Relaxed structures from a DFT study of interstitial N at the metastable form of the coincidence interface of Al-terminated θ-CuAl2(001) with Ta-terminated WC-type TaN(0001)

They can include metastable forms and reference structures, such as a clean host or a free molecule. Learned potentials proposed many of the starting structures, and made any amorphous part.

A periodic cell (Al62Cu31N46Ta60), relaxed in r2SCAN with the first 48 atoms held:
199
Lattice="6.0007 6.0007 0 -12.0015 6.0007 0 -0.606 -0.1212 23.9864" pbc="T T T"
Cu -1.66 2.664 0.039
Cu 0.031 4.351 0.043
Al -8.391 5.079 0.221
Al -3.814 6.517 0.208
Al -0.982 6.486 0.233
Al 1.763 6.913 0.218
Al -7.09 9.76 0.18
Al -3.794 3.675 0.252
Al -6.525 7.131 0.318
Al -4.448 9.22 0.32
Al 0.665 2.027 0.424
Al 2.387 4.179 0.419
Al 4.504 6.298 0.414
Al -0.2 8.895 1.339
N -9.244 5.205 20.308
N -4.458 6.418 20.344
N -7.236 7.208 20.335
N -5.248 9.198 20.336
N -0.849 2.811 20.407
N -3.647 3.6 20.357
N -6.449 4.395 20.377
N 1.171 4.793 20.398
N -1.64 5.608 20.356
N -12.043 5.995 20.354
N 3.167 6.791 20.399
N 0.359 7.603 20.383
N -10.034 8.004 20.353
N -2.434 8.411 20.378
N -8.046 10.007 20.364
Ta -4.007 1.992 21.831
Ta -2.058 4.021 21.84
Ta -4.83 4.807 21.794
Ta -7.667 5.622 21.779
Ta -0.032 5.969 21.827
Ta -10.415 6.375 21.762
Ta -2.847 6.792 21.793
Ta -8.406 8.381 21.798
Ta -3.663 9.628 21.781
Ta -6.42 10.367 21.802
Ta -1.217 1.165 21.878
Ta 0.796 3.179 21.876
Ta 2.786 5.175 21.927
Ta -5.641 7.603 21.858
Ta -0.816 8.777 21.917
Cu -6.507 4.689 23.848
Cu -2.725 8.471 23.845
Cu -11.469 5.581 23.948
Cu -9.609 7.434 23.943
Cu -5.844 10.946 1.944
Cu -2.848 2.028 1.985
Cu -5.326 5.368 2.025
Cu 0.618 5.552 1.983
Cu -8.293 8.499 1.953
Cu -2.639 8.091 2.051
Al -1.366 4.022 2.419
Al -9.736 6.371 2.517
Al -0.625 1.239 3.044
Al 1.406 3.261 3.001
Al -7.745 4.433 3.18
Al -6.549 7.288 3.233
Al -4.587 9.229 3.227
Al 4.253 4.388 3.334
Al -3.249 6.002 3.288
Al -4.569 3.252 3.369
Al 2.416 6.238 3.44
Al -0.535 7.313 3.393
Cu 0.295 5.17 4.339
Cu -5.592 5.29 4.34
Cu -8.686 8.168 4.299
Cu -5.573 11.286 4.297
Cu -2.557 2.303 4.417
Cu -2.574 8.307 4.418
Al -4.606 7.342 5.439
Al 2.346 4.208 5.548
Al -10.722 7.284 5.493
Al -6.63 9.178 5.456
Al -6.573 3.274 5.558
Al -3.427 4.361 5.61
Al -7.714 6.174 5.552
Al 4.381 6.258 5.578
Al -3.568 10.324 5.57
Al -0.584 3.157 5.66
Al -1.667 6.317 5.69
Al 1.311 7.348 5.682
Cu 0.316 5.216 6.749
Cu -5.579 5.403 6.667
Cu -8.762 8.178 6.732
Cu -5.628 11.29 6.733
Cu -2.649 8.373 6.932
Cu -2.614 2.238 6.955
Al -4.998 8.966 7.584
Al -4.679 3.459 7.743
Al 2.573 5.913 7.713
Al -7.603 10.091 7.848
Al -3.498 6.303 7.935
Al -7.376 4.33 7.972
Al -9.597 6.151 8.043
Al -6.822 7.146 7.986
Al -0.618 7.424 7.956
Al 1.245 3.272 8.216
Al -1.617 4.19 8.214
Al -0.678 1.093 8.278
Cu -5.423 5.362 9.082
Cu 0.448 5.645 9.085
Cu 1.932 7.695 9.082
Cu -3.345 9.715 9.086
Cu -5.587 10.86 9.101
Cu -8.629 8.274 9.181
N -1.985 3.975 10.103
Al -3.771 3.639 10.652
Al -7.122 7.061 10.744
Al -7.824 10.072 10.735
Al -0.79 2.703 10.817
Al -6.659 4.363 10.83
Al -1.552 5.669 10.778
Al 3.25 6.679 10.837
Al 0.332 7.545 10.832
Al -2.386 8.33 10.836
Al -5.146 9.174 10.833
Cu -0.217 0.207 10.939
Al 1.401 4.564 10.893
Al -9.397 5.322 10.867
Al -4.384 6.475 10.854
Al -10.244 7.868 10.854
Ta -4.012 1.98 13.097
Ta 0.775 3.185 13.133
Ta -2.019 3.977 13.137
Ta -4.813 4.78 13.088
Ta 2.798 5.18 13.119
Ta -7.63 5.598 13.084
Ta 0.001 5.965 13.122
Ta -10.434 6.393 13.142
Ta -2.809 6.766 13.102
Ta -5.626 7.594 13.083
Ta -8.426 8.398 13.092
Ta -0.808 8.784 13.096
Ta -3.604 9.583 13.138
Ta -6.407 10.396 13.114
Ta -1.236 1.203 13.152
N -0.843 2.808 14.604
N -3.627 3.595 14.575
N -6.434 4.395 14.561
N 1.179 4.791 14.595
N -9.233 5.2 14.578
N -1.625 5.588 14.58
N -12.044 6.002 14.592
N -4.43 6.398 14.56
N 3.164 6.796 14.594
N -7.236 7.207 14.559
N 0.376 7.589 14.575
N -10.028 8.005 14.585
N -2.418 8.386 14.573
N -5.227 9.201 14.571
N -8.025 9.994 14.576
Ta -1.233 1.196 16.038
Ta -4.031 1.993 16.023
Ta 0.771 3.197 16.036
Ta -2.031 3.994 16.031
Ta -4.83 4.793 16.006
Ta 2.771 5.194 16.033
Ta -7.628 5.595 16.002
Ta -0.026 5.993 16.026
Ta -10.431 6.397 16.018
Ta -2.827 6.792 16.013
Ta -5.628 7.594 16.002
Ta -8.428 8.396 16.01
Ta -0.825 8.793 16.015
Ta -3.626 9.593 16.009
Ta -6.429 10.395 16.015
N -0.836 2.8 17.491
N -3.638 3.597 17.474
N -6.434 4.395 17.461
N 1.167 4.799 17.489
N -9.233 5.198 17.454
N -1.632 5.6 17.476
N -12.041 6.001 17.471
N -4.435 6.398 17.458
N 3.164 6.799 17.49
N -7.233 7.199 17.454
N 0.366 7.599 17.479
N -10.036 8.005 17.469
N -2.428 8.397 17.465
N -5.235 9.197 17.457
N -8.038 10.002 17.471
Ta -1.236 1.199 18.949
Ta -4.036 1.994 18.938
Ta 0.764 3.199 18.948
Ta -2.035 3.997 18.935
Ta -4.837 4.796 18.917
Ta -7.633 5.595 18.902
Ta -0.032 5.998 18.938
Ta -10.437 6.4 18.904
Ta -2.834 6.799 18.917
Ta -5.635 7.598 18.91
Ta -8.435 8.399 18.913
Ta -0.833 8.797 18.939
Ta -3.632 9.596 18.904
Ta -6.437 10.398 18.915
Ta 2.766 5.198 18.95

A periodic cell (Al62Cu31N45Ta60), relaxed in r2SCAN with the first 48 atoms held:
198
Lattice="6.0007 6.0007 0 -12.0015 6.0007 0 -0.606 -0.1212 23.9864" pbc="T T T"
Cu -1.66 2.664 0.039
Cu 0.031 4.351 0.043
Al -8.391 5.079 0.221
Al -3.814 6.517 0.208
Al -0.982 6.486 0.233
Al 1.763 6.913 0.218
Al -7.09 9.76 0.18
Al -3.794 3.675 0.252
Al -6.525 7.131 0.318
Al -4.448 9.22 0.32
Al 0.665 2.027 0.424
Al 2.387 4.179 0.419
Al 4.504 6.298 0.414
Al -0.2 8.895 1.339
N -9.244 5.205 20.308
N -4.458 6.418 20.344
N -7.236 7.208 20.335
N -5.248 9.198 20.336
N -0.849 2.811 20.407
N -3.647 3.6 20.357
N -6.449 4.395 20.377
N 1.171 4.793 20.398
N -1.64 5.608 20.356
N -12.043 5.995 20.354
N 3.167 6.791 20.399
N 0.359 7.603 20.383
N -10.034 8.004 20.353
N -2.434 8.411 20.378
N -8.046 10.007 20.364
Ta -4.007 1.992 21.831
Ta -2.058 4.021 21.84
Ta -4.83 4.807 21.794
Ta -7.667 5.622 21.779
Ta -0.032 5.969 21.827
Ta -10.415 6.375 21.762
Ta -2.847 6.792 21.793
Ta -8.406 8.381 21.798
Ta -3.663 9.628 21.781
Ta -6.42 10.367 21.802
Ta -1.217 1.165 21.878
Ta 0.796 3.179 21.876
Ta 2.786 5.175 21.927
Ta -5.641 7.603 21.858
Ta -0.816 8.777 21.917
Cu -6.507 4.689 23.848
Cu -2.725 8.471 23.845
Cu -11.469 5.581 23.948
Cu -9.609 7.434 23.943
Cu -5.822 10.932 1.948
Cu -2.839 2.036 1.985
Cu -5.315 5.352 2.038
Cu 0.626 5.547 1.968
Cu -8.269 8.479 1.95
Cu -2.626 8.085 2.061
Al -1.349 4.015 2.442
Al -9.722 6.351 2.53
Al -0.618 1.219 3.045
Al 1.418 3.241 2.999
Al -7.731 4.412 3.197
Al -6.521 7.281 3.246
Al -4.558 9.222 3.246
Al 4.285 4.359 3.338
Al -3.244 6.004 3.307
Al -4.571 3.233 3.373
Al 2.458 6.199 3.393
Al -0.538 7.293 3.39
Cu 0.328 5.167 4.311
Cu -8.672 8.149 4.287
Cu -5.557 11.271 4.309
Cu -2.555 2.278 4.416
Cu -5.575 5.28 4.367
Cu -2.553 8.29 4.449
Al 2.371 4.205 5.543
Al -10.707 7.275 5.485
Al -4.58 7.337 5.474
Al -6.617 9.164 5.47
Al -0.562 3.165 5.598
Al -6.531 3.259 5.568
Al -3.423 4.337 5.594
Al -7.7 6.155 5.556
Al 4.387 6.247 5.595
Al 1.359 7.309 5.603
Al -3.551 10.296 5.61
Al -1.657 6.289 5.72
Cu 0.347 5.205 6.72
Cu -5.535 5.396 6.699
Cu -8.753 8.169 6.713
Cu -5.629 11.291 6.743
Cu -2.603 2.213 6.944
Cu -2.589 8.329 6.993
Al -4.987 8.966 7.607
Al 2.511 5.923 7.768
Al -0.305 7.556 7.79
Al -7.63 10.109 7.835
Al -4.43 3.649 7.923
Al -7.342 4.313 7.989
Al -9.604 6.151 8.03
Al -6.85 7.185 7.953
Al -3.416 6.304 8.098
Al 1.245 3.282 8.195
Al -1.539 4.146 8.157
Al -0.772 1.104 8.393
Cu -5.502 5.491 9.095
Cu 0.281 5.635 9.093
Cu 1.983 7.751 9.145
Cu -3.338 9.731 9.089
Cu -5.61 10.869 9.107
Cu -8.658 8.289 9.177
Al -7.113 7.064 10.731
Al -7.829 10.079 10.727
Al -0.846 2.799 10.788
Al -3.72 3.631 10.755
Al -6.641 4.365 10.835
Al -1.612 5.531 10.754
Al 3.289 6.704 10.845
Al 0.297 7.512 10.832
Al -10.279 7.887 10.847
Al -5.15 9.184 10.837
Al 1.393 4.597 10.862
Al -9.391 5.338 10.867
Al -4.367 6.468 10.867
Al -2.403 8.338 10.854
Cu -0.203 0.219 10.953
Ta -4.026 1.973 13.106
Ta 0.769 3.19 13.12
Ta -2.028 3.98 13.077
Ta -4.833 4.782 13.101
Ta 2.79 5.183 13.108
Ta -7.639 5.601 13.085
Ta -0.016 5.964 13.121
Ta -10.435 6.397 13.142
Ta -2.814 6.773 13.112
Ta -5.628 7.596 13.082
Ta -8.427 8.4 13.083
Ta -0.816 8.785 13.098
Ta -3.612 9.592 13.14
Ta -6.413 10.398 13.113
Ta -1.235 1.206 13.158
N -0.844 2.809 14.595
N -3.64 3.592 14.566
N -6.441 4.397 14.565
N 1.174 4.794 14.588
N -9.239 5.203 14.581
N -1.632 5.591 14.575
N -12.049 6.006 14.589
N -4.436 6.401 14.565
N 3.16 6.797 14.591
N -7.241 7.21 14.557
N 0.367 7.587 14.575
N -10.034 8.011 14.579
N -2.425 8.388 14.574
N -5.232 9.205 14.571
N -8.03 9.997 14.57
Ta -1.238 1.199 16.035
Ta -4.036 1.993 16.02
Ta 0.766 3.199 16.03
Ta -2.036 3.995 16.019
Ta -4.833 4.794 16.006
Ta 2.767 5.196 16.029
Ta -7.632 5.597 16.003
Ta -0.031 5.993 16.023
Ta -10.436 6.4 16.017
Ta -2.832 6.792 16.013
Ta -5.632 7.597 16.002
Ta -8.432 8.399 16.006
Ta -0.83 8.793 16.016
Ta -3.63 9.595 16.011
Ta -6.434 10.398 16.013
N -0.839 2.802 17.487
N -3.639 3.597 17.471
N -6.437 4.395 17.463
N 1.164 4.8 17.487
N -9.236 5.2 17.454
N -1.636 5.598 17.473
N -12.043 6.003 17.47
N -4.439 6.399 17.46
N 3.161 6.799 17.488
N -7.236 7.201 17.453
N 0.363 7.599 17.478
N -10.039 8.007 17.467
N -2.432 8.398 17.466
N -5.238 9.199 17.457
N -8.041 10.003 17.469
Ta -1.238 1.2 18.948
Ta -4.038 1.995 18.936
Ta 0.762 3.199 18.946
Ta -2.037 3.998 18.931
Ta -4.838 4.796 18.916
Ta 2.764 5.198 18.948
Ta -7.634 5.596 18.902
Ta -0.034 5.999 18.936
Ta -10.439 6.401 18.903
Ta -2.835 6.799 18.917
Ta -5.637 7.598 18.909
Ta -8.437 8.4 18.912
Ta -0.835 8.797 18.939
Ta -3.634 9.597 18.904
Ta -6.439 10.399 18.914

A periodic cell (Al62Cu31N46Ta60), relaxed in r2SCAN with the first 48 atoms held:
199
Lattice="6.0007 6.0007 0 -12.0015 6.0007 0 -0.606 -0.1212 23.9864" pbc="T T T"
Cu -1.66 2.664 0.039
Cu 0.031 4.351 0.043
Al -8.391 5.079 0.221
Al -3.814 6.517 0.208
Al -0.982 6.486 0.233
Al 1.763 6.913 0.218
Al -7.09 9.76 0.18
Al -3.794 3.675 0.252
Al -6.525 7.131 0.318
Al -4.448 9.22 0.32
Al 0.665 2.027 0.424
Al 2.387 4.179 0.419
Al 4.504 6.298 0.414
Al -0.2 8.895 1.339
N -9.244 5.205 20.308
N -4.458 6.418 20.344
N -7.236 7.208 20.335
N -5.248 9.198 20.336
N -0.849 2.811 20.407
N -3.647 3.6 20.357
N -6.449 4.395 20.377
N 1.171 4.793 20.398
N -1.64 5.608 20.356
N -12.043 5.995 20.354
N 3.167 6.791 20.399
N 0.359 7.603 20.383
N -10.034 8.004 20.353
N -2.434 8.411 20.378
N -8.046 10.007 20.364
Ta -4.007 1.992 21.831
Ta -2.058 4.021 21.84
Ta -4.83 4.807 21.794
Ta -7.667 5.622 21.779
Ta -0.032 5.969 21.827
Ta -10.415 6.375 21.762
Ta -2.847 6.792 21.793
Ta -8.406 8.381 21.798
Ta -3.663 9.628 21.781
Ta -6.42 10.367 21.802
Ta -1.217 1.165 21.878
Ta 0.796 3.179 21.876
Ta 2.786 5.175 21.927
Ta -5.641 7.603 21.858
Ta -0.816 8.777 21.917
Cu -6.507 4.689 23.848
Cu -2.725 8.471 23.845
Cu -11.469 5.581 23.948
Cu -9.609 7.434 23.943
Cu -2.796 2.002 1.934
Cu -5.716 10.841 1.925
Cu -5.222 5.278 2.043
Cu 0.716 5.476 1.99
Cu -8.169 8.433 1.954
Cu -2.505 7.963 2.051
Al -1.246 3.968 2.44
Al -9.586 6.312 2.531
Al -0.45 1.155 2.927
Al 1.565 3.202 3.046
Al -7.591 4.387 3.244
Al -6.362 7.21 3.244
Al -4.414 9.144 3.231
Al -3.139 5.944 3.319
Al 2.629 6.155 3.332
Al -7.552 10.295 3.349
Al -4.45 3.197 3.351
Al -0.379 7.239 3.379
Cu -5.327 11.25 4.248
Cu -2.307 2.296 4.251
Cu -8.469 8.079 4.297
Cu -5.394 5.214 4.416
Cu 0.613 5.208 4.389
Cu -2.402 8.213 4.422
Al 4.681 6.239 5.415
Al -6.377 9.088 5.441
Al -0.278 3.243 5.522
Al -10.482 7.232 5.536
Al -4.378 7.204 5.532
Al -6.362 3.151 5.561
Al 2.659 4.172 5.55
Al -3.242 4.292 5.586
Al -7.431 6.065 5.637
Al 1.591 7.295 5.601
Al -3.34 10.222 5.57
Al -1.394 6.194 5.654
Cu -2.265 2.285 6.642
Cu -8.433 8.084 6.701
Cu -5.398 11.163 6.667
Cu -5.26 5.168 6.795
Cu 0.742 5.233 6.892
Cu -2.444 8.238 6.93
Al 3.117 6.017 7.587
Al -4.809 8.863 7.624
Al -4.432 3.017 7.874
Al -9.306 6.033 7.929
Al -7.332 9.977 7.913
Al 1.549 3.113 7.967
Al -7.125 4.095 7.997
Al -0.268 1.081 8.124
Al -1.143 4.063 8.15
Al -3.404 6.258 8.161
Al -6.539 6.952 8.165
Al -0.718 6.98 8.165
Cu -2.393 2.092 8.979
N -1.811 5.631 8.958
Cu 1.442 6.734 9.021
Cu -8.495 8.189 9.139
Cu -3.149 9.672 9.109
Cu -5.299 10.922 9.056
Cu -5.178 4.968 9.205
Al -3.66 3.492 10.734
Al 1.752 1.982 10.781
Al -0.913 2.762 10.816
Al -6.79 4.343 10.815
Al 1.129 4.846 10.805
Al -1.696 5.557 10.832
Al -7.198 7.106 10.84
Al -5.202 9.221 10.826
Al -7.958 10.052 10.752
Cu -0.167 0.162 10.921
Al -9.431 5.347 10.86
Al -4.479 6.507 10.857
Al 3.138 6.722 10.876
Al 0.281 7.598 10.924
Al -2.473 8.311 10.95
Ta -1.268 1.196 13.141
Ta -4.072 1.987 13.123
Ta 0.733 3.2 13.094
Ta -2.08 3.992 13.093
Ta -4.873 4.784 13.099
Ta 2.741 5.179 13.105
Ta -7.671 5.604 13.097
Ta -0.073 5.982 13.137
Ta -10.466 6.411 13.129
Ta -2.866 6.773 13.13
Ta -5.663 7.609 13.096
Ta -8.465 8.407 13.102
Ta -0.862 8.796 13.138
Ta -6.451 10.401 13.106
Ta -3.652 9.602 13.156
N -0.87 2.807 14.583
N -3.675 3.605 14.578
N -6.467 4.405 14.579
N 1.136 4.8 14.582
N -9.268 5.215 14.585
N -1.671 5.598 14.591
N -12.072 6.008 14.582
N -4.474 6.399 14.573
N 3.13 6.796 14.589
N -7.266 7.212 14.569
N 0.33 7.594 14.595
N -10.07 8.02 14.576
N -2.463 8.395 14.591
N -5.265 9.211 14.58
N -8.062 10.003 14.573
Ta -1.26 1.2 16.028
Ta -4.059 1.996 16.027
Ta 0.741 3.202 16.023
Ta -2.059 3.997 16.022
Ta -4.857 4.797 16.014
Ta 2.743 5.199 16.026
Ta -7.656 5.603 16.011
Ta -0.057 5.996 16.03
Ta -10.459 6.406 16.015
Ta -2.857 6.796 16.024
Ta -5.657 7.601 16.01
Ta -8.457 8.404 16.01
Ta -0.855 8.797 16.029
Ta -3.655 9.601 16.018
Ta -6.458 10.403 16.014
N -0.855 2.803 17.485
N -3.654 3.599 17.476
N -6.453 4.399 17.471
N 1.148 4.801 17.487
N -9.253 5.205 17.458
N -1.653 5.599 17.479
N -12.06 6.006 17.469
N -4.456 6.402 17.467
N 3.146 6.801 17.488
N -7.253 7.205 17.459
N 0.347 7.601 17.485
N -10.057 8.01 17.467
N -2.449 8.401 17.475
N -5.256 9.203 17.462
N -8.057 10.007 17.47
Ta -1.246 1.201 18.946
Ta -4.046 1.996 18.938
Ta 0.754 3.2 18.944
Ta -2.045 3.998 18.933
Ta -4.847 4.797 18.92
Ta 2.755 5.2 18.948
Ta -7.643 5.598 18.904
Ta -0.041 5.999 18.938
Ta -10.448 6.403 18.903
Ta -2.844 6.8 18.921
Ta -5.645 7.6 18.912
Ta -8.446 8.403 18.913
Ta -0.843 8.799 18.944
Ta -3.643 9.599 18.907
Ta -6.448 10.401 18.915

A periodic cell (Al62Cu31N45Ta60), relaxed in r2SCAN with the first 48 atoms held:
198
Lattice="6.0007 6.0007 0 -12.0015 6.0007 0 -0.606 -0.1212 23.9864" pbc="T T T"
Cu -1.66 2.664 0.039
Cu 0.031 4.351 0.043
Al -8.391 5.079 0.221
Al -3.814 6.517 0.208
Al -0.982 6.486 0.233
Al 1.763 6.913 0.218
Al -7.09 9.76 0.18
Al -3.794 3.675 0.252
Al -6.525 7.131 0.318
Al -4.448 9.22 0.32
Al 0.665 2.027 0.424
Al 2.387 4.179 0.419
Al 4.504 6.298 0.414
Al -0.2 8.895 1.339
N -9.244 5.205 20.308
N -4.458 6.418 20.344
N -7.236 7.208 20.335
N -5.248 9.198 20.336
N -0.849 2.811 20.407
N -3.647 3.6 20.357
N -6.449 4.395 20.377
N 1.171 4.793 20.398
N -1.64 5.608 20.356
N -12.043 5.995 20.354
N 3.167 6.791 20.399
N 0.359 7.603 20.383
N -10.034 8.004 20.353
N -2.434 8.411 20.378
N -8.046 10.007 20.364
Ta -4.007 1.992 21.831
Ta -2.058 4.021 21.84
Ta -4.83 4.807 21.794
Ta -7.667 5.622 21.779
Ta -0.032 5.969 21.827
Ta -10.415 6.375 21.762
Ta -2.847 6.792 21.793
Ta -8.406 8.381 21.798
Ta -3.663 9.628 21.781
Ta -6.42 10.367 21.802
Ta -1.217 1.165 21.878
Ta 0.796 3.179 21.876
Ta 2.786 5.175 21.927
Ta -5.641 7.603 21.858
Ta -0.816 8.777 21.917
Cu -6.507 4.689 23.848
Cu -2.725 8.471 23.845
Cu -11.469 5.581 23.948
Cu -9.609 7.434 23.943
Cu -2.793 1.973 1.943
Cu -5.706 10.822 1.93
Cu -5.2 5.269 2.04
Cu 0.712 5.466 2.015
Cu -8.166 8.427 1.956
Cu -2.484 7.947 2.071
Al -1.238 3.935 2.421
Al -9.581 6.305 2.542
Al -0.449 1.133 2.938
Al 1.568 3.197 3.07
Al -6.356 7.192 3.24
Al -4.4 9.121 3.244
Al -7.598 4.346 3.261
Al -3.121 5.914 3.339
Al -4.442 3.184 3.353
Al 2.619 6.14 3.368
Al -0.381 7.226 3.412
Al -7.551 10.284 3.356
Cu -2.3 2.291 4.264
Cu -8.454 8.063 4.296
Cu -5.321 11.225 4.257
Cu -5.397 5.191 4.407
Cu 0.601 5.195 4.445
Cu -2.402 8.161 4.471
Al 4.677 6.2 5.426
Al -10.464 7.205 5.526
Al -4.405 7.191 5.549
Al -6.369 9.079 5.451
Al -6.363 3.117 5.58
Al -0.247 3.193 5.561
Al 2.652 4.157 5.573
Al -3.239 4.273 5.623
Al -7.451 6.041 5.627
Al 1.587 7.262 5.639
Al -3.338 10.174 5.609
Al -1.388 6.163 5.766
Cu -2.249 2.23 6.643
Cu -8.422 8.067 6.7
Cu -5.389 11.143 6.676
Cu -5.313 5.15 6.768
Cu 0.714 5.223 6.985
Cu -2.444 8.191 7.015
Al 3.119 5.977 7.612
Al -4.795 8.846 7.667
Al -4.421 3.017 7.845
Al -9.319 6.047 7.941
Al -7.321 9.955 7.909
Al 1.567 3.07 7.955
Al -7.142 4.115 7.989
Al -3.339 6.072 8.03
Al -0.277 1.074 8.1
Al -1.171 4.074 8.168
Al -6.525 6.938 8.159
Al -0.822 6.906 8.362
Cu -2.399 2.086 8.976
Cu 1.431 6.75 8.991
Cu -8.478 8.174 9.143
Cu -3.149 9.733 9.131
Cu -5.325 10.93 9.073
Cu -5.138 4.946 9.188
Al -3.659 3.521 10.733
Al -7.945 10.065 10.733
Al 1.748 2.007 10.77
Al -0.916 2.831 10.779
Al -6.78 4.356 10.815
Al 1.11 4.854 10.788
Al -1.668 5.578 10.801
Al -4.444 6.475 10.839
Al -7.171 7.112 10.839
Al -5.167 9.197 10.804
Cu -0.183 0.211 10.913
Al -9.427 5.388 10.857
Al 3.113 6.739 10.867
Al 0.263 7.582 10.91
Al -2.418 8.264 10.884
Ta -1.269 1.214 13.132
Ta -4.075 1.997 13.116
Ta 0.731 3.212 13.086
Ta -2.08 4.005 13.091
Ta -4.876 4.791 13.101
Ta 2.747 5.188 13.095
Ta -7.67 5.611 13.094
Ta -0.07 5.989 13.141
Ta -10.467 6.424 13.121
Ta -2.864 6.781 13.129
Ta -5.656 7.612 13.089
Ta -8.46 8.415 13.094
Ta -0.863 8.797 13.126
Ta -3.645 9.607 13.139
Ta -6.444 10.41 13.089
N -0.87 2.817 14.58
N -3.674 3.611 14.576
N -6.468 4.41 14.577
N 1.141 4.805 14.577
N -9.268 5.219 14.577
N -1.671 5.605 14.59
N -12.074 6.017 14.57
N -4.472 6.405 14.572
N 3.131 6.803 14.582
N -7.264 7.219 14.563
N 0.33 7.6 14.594
N -10.066 8.027 14.569
N -2.461 8.4 14.587
N -5.26 9.218 14.568
N -8.058 10.01 14.563
Ta -1.259 1.206 16.023
Ta -4.058 2 16.023
Ta 0.743 3.207 16.019
Ta -2.059 4.002 16.021
Ta -4.858 4.802 16.012
Ta 2.745 5.204 16.02
Ta -7.656 5.607 16.006
Ta -0.056 6 16.029
Ta -10.458 6.411 16.008
Ta -2.857 6.801 16.022
Ta -5.656 7.606 16.005
Ta -8.455 8.409 16.004
Ta -0.855 8.801 16.026
Ta -3.655 9.606 16.01
Ta -6.456 10.409 16.006
N -0.854 2.806 17.482
N -3.654 3.602 17.475
N -6.453 4.402 17.468
N 1.149 4.804 17.484
N -9.253 5.208 17.454
N -1.652 5.603 17.478
N -12.059 6.01 17.465
N -4.456 6.405 17.465
N 3.147 6.804 17.484
N -7.253 7.208 17.455
N 0.348 7.604 17.483
N -10.056 8.014 17.463
N -2.449 8.405 17.472
N -5.255 9.207 17.457
N -8.056 10.011 17.466
Ta -1.246 1.203 18.944
Ta -4.045 1.997 18.937
Ta 0.754 3.202 18.942
Ta -2.045 4 18.932
Ta -4.847 4.799 18.919
Ta 2.756 5.201 18.945
Ta -7.643 5.6 18.902
Ta -0.041 6 18.937
Ta -10.448 6.405 18.901
Ta -2.844 6.802 18.92
Ta -5.645 7.602 18.91
Ta -8.445 8.405 18.91
Ta -0.843 8.8 18.942
Ta -3.643 9.601 18.904
Ta -6.447 10.403 18.912
